Relaxed point defects in Ga2SnO4 (Ama2)

Each is one defect in a periodic cell, named by the atoms that it adds and removes. Nearby atoms may have rearranged, and its site needn't be the most stable one. Unless it was free, the lattice is the bulk crystal's, which may come from another functional.

One interstitial As atom (AsGa16O32Sn8, charge -3), relaxed in r2SCAN:
57
Lattice="8.4559 0 -5.1618 -8.4559 0 -5.1618 0 9.5676 -5.1618" pbc="T T T"
O 0.223 9.512 -14.845
Sn -2.123 9.168 -13.042
Ga 0.259 6.278 -12.945
O 0.618 4.517 -12.255
O -3.76 7.952 -12.202
O -0.464 7.97 -12.207
O 2.016 6.647 -12.114
Sn 2.115 5.062 -10.653
Ga 0.487 1.613 -10.375
Ga 4.605 7.919 -10.36
Ga -3.839 7.963 -10.369
Ga -0.4 7.964 -10.375
Sn -2.123 4.316 -10.282
O 6.351 8.041 -9.677
O 4.047 9.518 -9.666
O -3.74 2.938 -9.56
O -0.517 2.921 -9.561
O -4.761 6.546 -9.643
O 0.527 6.549 -9.65
O 3.637 6.569 -9.608
O -2.119 7.846 -9.605
O -4.317 9.556 -9.605
O 0.061 9.556 -9.591
O 2.131 1.824 -9.49
Sn 2.094 0.374 -7.918
Sn -2.106 9.056 -7.86
As 6.351 5.442 -7.761
Ga 3.973 6.273 -7.784
Ga -4.806 6.424 -7.813
Ga 0.577 6.418 -7.821
Ga -3.819 3.169 -7.733
Ga -0.421 3.16 -7.736
Ga 4.753 3.15 -7.641
O 3.633 4.52 -7.075
O -4.516 4.742 -7.117
O 0.291 4.732 -7.134
O 3.685 1.694 -7.031
O -4.814 1.794 -6.954
O 0.564 1.779 -6.955
O -2.12 3.003 -6.995
O 2.211 6.641 -6.961
O -3.671 7.702 -7.037
O -0.554 7.698 -7.038
O 6.331 2.677 -6.651
Sn 2.109 5.061 -5.495
Ga 3.736 1.604 -5.207
Sn -2.114 4.408 -5.19
Ga -0.363 7.915 -5.199
Ga -4.644 1.659 -5.123
Ga 0.404 1.653 -5.122
O -3.575 2.947 -4.352
O -0.662 2.944 -4.356
O 0.602 6.562 -4.447
O 2.087 1.804 -4.333
Sn 2.112 0.388 -2.741
Ga -0.546 3.174 -2.484
O 0.521 1.702 -1.876

One interstitial As atom (AsGa16O32Sn8, charge -1), relaxed in r2SCAN:
57
Lattice="8.4559 0 -5.1618 -8.4559 0 -5.1618 0 9.5676 -5.1618" pbc="T T T"
O -0.249 9.494 -14.779
Sn -2.116 9.173 -13.165
Ga 0.431 6.453 -12.922
O 0.374 4.761 -12.163
O -0.652 7.714 -12.168
O -3.719 7.776 -12.237
O 2.116 6.771 -12.111
Sn 2.116 5.387 -10.614
Sn -2.278 4.38 -10.444
Ga -3.75 7.868 -10.412
Ga 0.348 1.531 -10.264
Ga -0.487 7.921 -10.349
Ga 4.716 7.922 -10.349
O 2.112 1.255 -9.661
O -0.762 2.823 -9.57
O -4.815 6.574 -9.572
O 0.639 6.655 -9.623
O 3.585 6.663 -9.621
O -3.987 9.499 -9.61
O -3.775 3.079 -9.501
O -2.119 7.644 -9.509
O 6.346 7.637 -9.506
As 2.116 4.014 -8.578
Sn -2.106 9.171 -8
Ga -0.316 3.28 -7.817
Ga 4.549 3.287 -7.815
Ga 0.527 6.34 -7.768
Ga 3.704 6.345 -7.766
Ga -4.655 6.453 -7.76
Sn 2.121 0.452 -7.725
Ga -3.827 3.184 -7.645
O -0.511 7.768 -7.078
O 0.545 1.809 -6.952
O 3.689 1.814 -6.952
O -2.104 3.118 -6.975
O 6.337 3.126 -6.972
O -4.598 4.761 -7.003
O -3.573 7.714 -7.005
O -4.801 1.77 -6.936
O -0.28 4.911 -6.864
O 4.512 4.918 -6.861
O 2.114 6.702 -6.787
Sn -1.946 4.375 -5.286
Sn 2.116 5.242 -5.272
Ga -0.482 7.86 -5.252
Ga -4.577 1.538 -5.099
Ga 0.406 1.63 -5.125
Ga 3.827 1.632 -5.125
O -0.24 0.039 -4.505
O 4.478 0.043 -4.507
O -3.464 2.83 -4.409
O 0.588 6.571 -4.41
O 2.117 1.621 -4.346
O -0.449 3.077 -4.339
Sn 2.116 0.432 -2.588
Ga -0.397 3.185 -2.483
O 0.576 1.77 -1.775

One interstitial As atom (AsGa16O32Sn8, charge +1), loosely relaxed in r2SCAN:
57
Lattice="8.4559 0 -5.1618 -8.4559 0 -5.1618 0 9.5676 -5.1618" pbc="T T T"
Sn -2.112 9.236 -13.055
Ga 0.42 6.331 -12.948
O -3.728 7.773 -12.156
O 0.279 4.66 -12.075
O 2.176 6.405 -12.127
O -0.499 7.779 -12.15
Sn -2.083 4.405 -10.431
Sn 1.955 5.152 -10.436
Ga 0.347 1.589 -10.323
Ga -3.81 7.922 -10.327
Ga -0.414 7.932 -10.322
Ga 4.565 7.94 -10.337
O -0.416 0.053 -9.652
O -3.612 3.012 -9.575
O -0.601 3.006 -9.573
O 3.401 6.776 -9.569
O -4.356 9.526 -9.591
O 0.152 9.531 -9.592
O 2.035 1.656 -9.535
O -4.675 6.462 -9.544
O 0.444 6.465 -9.54
O 6.334 7.521 -9.537
O -2.112 7.901 -9.534
As 6.335 5.847 -8.631
Sn 2.257 0.344 -7.88
Ga -3.784 3.07 -7.751
Ga 4.602 3.172 -7.764
Ga 3.78 6.344 -7.793
Sn -2.129 9.165 -7.85
Ga -0.437 3.069 -7.746
Ga -4.575 6.328 -7.695
Ga 0.337 6.336 -7.692
O 3.741 1.701 -7.005
O -4.896 1.821 -7.002
O 0.675 1.818 -7
O 6.331 3.215 -7.027
O 3.877 4.658 -6.966
O -3.785 4.774 -6.993
O -0.437 4.773 -6.995
O 2.035 6.452 -6.951
O -3.642 7.772 -6.983
O -0.612 7.769 -6.98
O -2.111 2.72 -6.902
Sn -2.116 4.179 -5.464
Sn 2.261 5.165 -5.286
Ga -4.722 1.599 -5.189
Ga 0.507 1.609 -5.185
Ga 3.89 1.602 -5.16
Ga -0.348 7.932 -5.175
O 4.639 0.058 -4.489
O 2.202 1.672 -4.368
O -3.656 2.95 -4.445
O -0.569 2.953 -4.441
O 0.807 6.766 -4.399
Sn 1.972 0.346 -2.723
Ga -0.393 3.165 -2.598
O 0.486 1.704 -1.843

One interstitial As atom (AsGa16O32Sn8, charge +3), loosely relaxed in r2SCAN:
57
Lattice="8.4559 0 -5.1618 -8.4559 0 -5.1618 0 9.5676 -5.1618" pbc="T T T"
Ga 0.411 6.422 -12.808
Sn -2.125 9.168 -12.788
O -0.094 4.8 -12.103
O -0.542 7.86 -12.067
O 2.102 6.516 -12.031
O -3.703 7.832 -12.038
Ga 0.501 1.584 -10.477
Sn -1.927 4.342 -10.388
Sn 2.13 5.161 -10.412
Ga -3.679 7.955 -10.166
Ga -0.245 8.032 -10.234
Ga 4.463 8.094 -10.221
O 2.127 1.541 -9.601
O -0.603 2.72 -9.569
O -3.591 3.031 -9.559
O -4.717 6.586 -9.491
O 0.637 6.571 -9.533
O 3.603 6.638 -9.481
O -1.952 7.957 -9.482
O 6.208 8.142 -9.47
Sn 2.256 0.385 -7.795
Ga 0.276 6.287 -7.773
Sn -2.189 9.16 -7.751
Ga -0.336 3.071 -7.746
Ga -3.752 3.208 -7.737
Ga 4.55 3.3 -7.721
Ga -4.659 6.439 -7.655
Ga 3.719 6.515 -7.671
O 0.526 4.598 -7.156
O 0.576 1.65 -6.988
O -4.765 1.799 -6.997
O 3.632 1.845 -6.987
O -2.035 3.144 -6.967
O 6.245 3.175 -6.962
O 3.781 4.831 -6.999
O -1.004 7.292 -6.961
O -4.142 4.821 -6.925
O -3.804 7.934 -6.893
O 1.923 6.964 -6.833
As 2.071 8.613 -5.947
O 0.391 9.162 -5.433
Sn -2.252 4.435 -5.312
Sn 2.121 5.048 -5.281
Ga 0.429 1.715 -5.161
Ga 3.774 1.784 -5.159
Ga -0.74 7.588 -5.18
Ga -4.573 1.639 -5.142
O 0.489 0.024 -4.357
O 3.748 0.091 -4.353
O 2.099 2.152 -4.351
O -0.699 2.975 -4.446
O -3.744 3.126 -4.4
O -3.963 0.103 -4.316
O 0.472 6.528 -4.326
Sn 2.121 0.681 -2.929
Ga -0.518 3.232 -2.641
O 0.618 1.906 -1.951

One interstitial As atom (AsGa16O32Sn8, charge -2, atomic moments summing to 0.6 μB), loosely relaxed in r2SCAN:
57
Lattice="8.4559 0 -5.1618 -8.4559 0 -5.1618 0 9.5676 -5.1618" pbc="T T T"
O 0.188 9.557 -14.811
Ga 0.291 6.277 -12.953
Sn -2.118 9.13 -12.995
O 0.528 4.55 -12.176
O -3.717 7.858 -12.162
O -0.511 7.863 -12.164
O 2.033 6.62 -12.1
Sn 2.081 5.113 -10.574
Ga 0.468 1.638 -10.386
Sn -2.122 4.253 -10.38
Ga -3.84 7.948 -10.336
Ga -0.398 7.944 -10.337
Ga 4.59 7.955 -10.334
O 6.342 8.079 -9.665
O -3.683 2.958 -9.562
O -0.56 2.953 -9.565
O -4.741 6.517 -9.601
O 0.505 6.515 -9.604
O 3.574 6.627 -9.594
O -2.119 7.878 -9.568
O -4.405 9.532 -9.622
O 0.159 9.528 -9.615
O 4.047 9.561 -9.643
O 2.107 1.852 -9.497
As 6.347 5.449 -8.067
Sn 2.106 0.357 -7.958
Ga 3.944 6.274 -7.791
Ga -4.773 6.42 -7.765
Ga 0.541 6.413 -7.768
Sn -2.11 9.066 -7.817
Ga -3.847 3.156 -7.74
Ga -0.394 3.151 -7.743
Ga 4.74 3.16 -7.699
O -4.392 4.758 -7.064
O 0.152 4.753 -7.07
O 3.695 1.715 -7.049
O -4.82 1.778 -6.985
O 0.578 1.77 -6.988
O -2.12 3.011 -7.009
O 3.728 4.554 -6.991
O 2.195 6.609 -6.95
O -3.665 7.723 -7.006
O -0.563 7.72 -7.007
O 6.339 2.719 -6.712
Sn 2.147 5.115 -5.415
Sn -2.112 4.271 -5.27
Ga -4.692 1.635 -5.157
Ga 0.453 1.627 -5.16
Ga 3.753 1.637 -5.223
Ga -0.363 7.95 -5.171
O -3.583 2.905 -4.405
O -0.653 2.898 -4.407
O 0.659 6.625 -4.434
O 2.111 1.844 -4.339
Sn 2.109 0.363 -2.789
Ga -0.517 3.171 -2.54
O 0.521 1.715 -1.888

One interstitial As atom (AsGa16O32Sn8, atomic moments summing to 0.7 μB), loosely relaxed in r2SCAN:
57
Lattice="8.4559 0 -5.1618 -8.4559 0 -5.1618 0 9.5676 -5.1618" pbc="T T T"
Sn -2.116 9.236 -13.092
Ga 0.381 6.338 -12.9
O 0.355 4.626 -12.087
O 2.138 6.503 -12.106
O -3.788 7.886 -12.147
O -0.443 7.882 -12.145
Sn 2.012 5.182 -10.467
Sn -2.091 4.365 -10.39
Ga 0.331 1.55 -10.333
Ga 4.622 7.875 -10.33
Ga -3.825 7.968 -10.319
Ga -0.403 7.972 -10.319
O -0.446 0.012 -9.709
O 2.02 1.633 -9.553
O -3.612 2.98 -9.592
O -0.603 2.969 -9.589
O -4.723 6.515 -9.578
O 0.489 6.513 -9.577
O -2.114 7.899 -9.557
O -4.333 9.562 -9.553
O 0.121 9.562 -9.556
O 3.443 6.739 -9.544
O 6.331 7.467 -9.449
As 6.327 5.807 -8.373
Sn 2.244 0.342 -7.881
Ga -3.792 3.069 -7.758
Ga -0.421 3.065 -7.753
Ga 4.591 3.175 -7.761
Sn -2.123 9.137 -7.847
Ga -4.644 6.352 -7.734
Ga 0.409 6.36 -7.732
Ga 3.819 6.357 -7.744
O -0.187 4.747 -7.077
O -4.017 4.752 -7.079
O 3.736 1.69 -7.012
O -4.884 1.785 -7.001
O 0.667 1.779 -6.998
O -2.107 2.747 -6.955
O 6.331 3.24 -7.027
O 3.805 4.63 -6.977
O -3.629 7.734 -6.989
O -0.624 7.724 -6.985
O 2.074 6.542 -6.929
Sn -2.112 4.26 -5.457
Sn 2.206 5.187 -5.314
Ga -4.721 1.614 -5.179
Ga 0.504 1.619 -5.175
Ga 3.904 1.565 -5.173
Ga -0.41 7.864 -5.166
O 4.67 0.022 -4.546
O 2.216 1.648 -4.387
O -3.669 2.955 -4.43
O -0.556 2.955 -4.426
O 0.758 6.717 -4.378
Sn 1.992 0.348 -2.722
Ga -0.381 3.166 -2.594
O 0.492 1.692 -1.848

One interstitial As atom (AsGa16O32Sn8, charge +2, atomic moments summing to 0.6 μB), loosely relaxed in r2SCAN:
57
Lattice="8.4559 0 -5.1618 -8.4559 0 -5.1618 0 9.5676 -5.1618" pbc="T T T"
Sn -2.117 9.253 -13.069
Ga 0.591 6.432 -12.873
O 0.274 4.728 -12.173
O 2.276 6.447 -12.057
O -3.733 7.753 -12.147
O -0.501 7.756 -12.146
Sn -2.104 4.405 -10.425
Sn 1.977 5.134 -10.421
Ga 0.348 1.584 -10.327
Ga -3.808 7.921 -10.31
Ga -0.421 7.926 -10.309
Ga 4.568 7.931 -10.342
O -0.407 0.04 -9.646
O -3.619 3.004 -9.59
O -0.601 3.004 -9.59
O -4.334 9.535 -9.589
O 0.121 9.537 -9.595
O 2.039 1.658 -9.544
O -4.719 6.475 -9.532
O 0.487 6.477 -9.529
O 3.532 6.654 -9.543
O 6.337 7.486 -9.517
O -2.114 7.869 -9.519
As 6.336 5.846 -8.657
Sn 2.253 0.364 -7.882
Sn -2.124 9.193 -7.87
Ga -3.784 3.052 -7.763
Ga -0.444 3.052 -7.763
Ga 4.6 3.184 -7.771
Ga -4.5 6.32 -7.694
Ga 0.262 6.325 -7.692
Ga 3.623 6.436 -7.713
O 6.337 3.255 -7.053
O 3.73 1.728 -7.008
O -4.903 1.816 -7.006
O 0.678 1.817 -7.008
O 3.918 4.725 -7.027
O -3.755 4.754 -6.993
O -0.475 4.754 -6.994
O -3.607 7.776 -6.976
O -0.638 7.775 -6.974
O -2.114 2.66 -6.927
O 1.941 6.462 -6.89
Sn -2.114 4.127 -5.515
Sn 2.244 5.133 -5.264
Ga -4.716 1.599 -5.193
Ga 0.496 1.604 -5.194
Ga 3.882 1.588 -5.164
Ga -0.348 7.93 -5.18
O 4.629 0.039 -4.482
O -3.661 2.977 -4.458
O -0.568 2.977 -4.459
O 2.193 1.67 -4.379
O 0.688 6.656 -4.377
Sn 1.972 0.367 -2.724
Ga -0.383 3.181 -2.61
O 0.496 1.731 -1.847
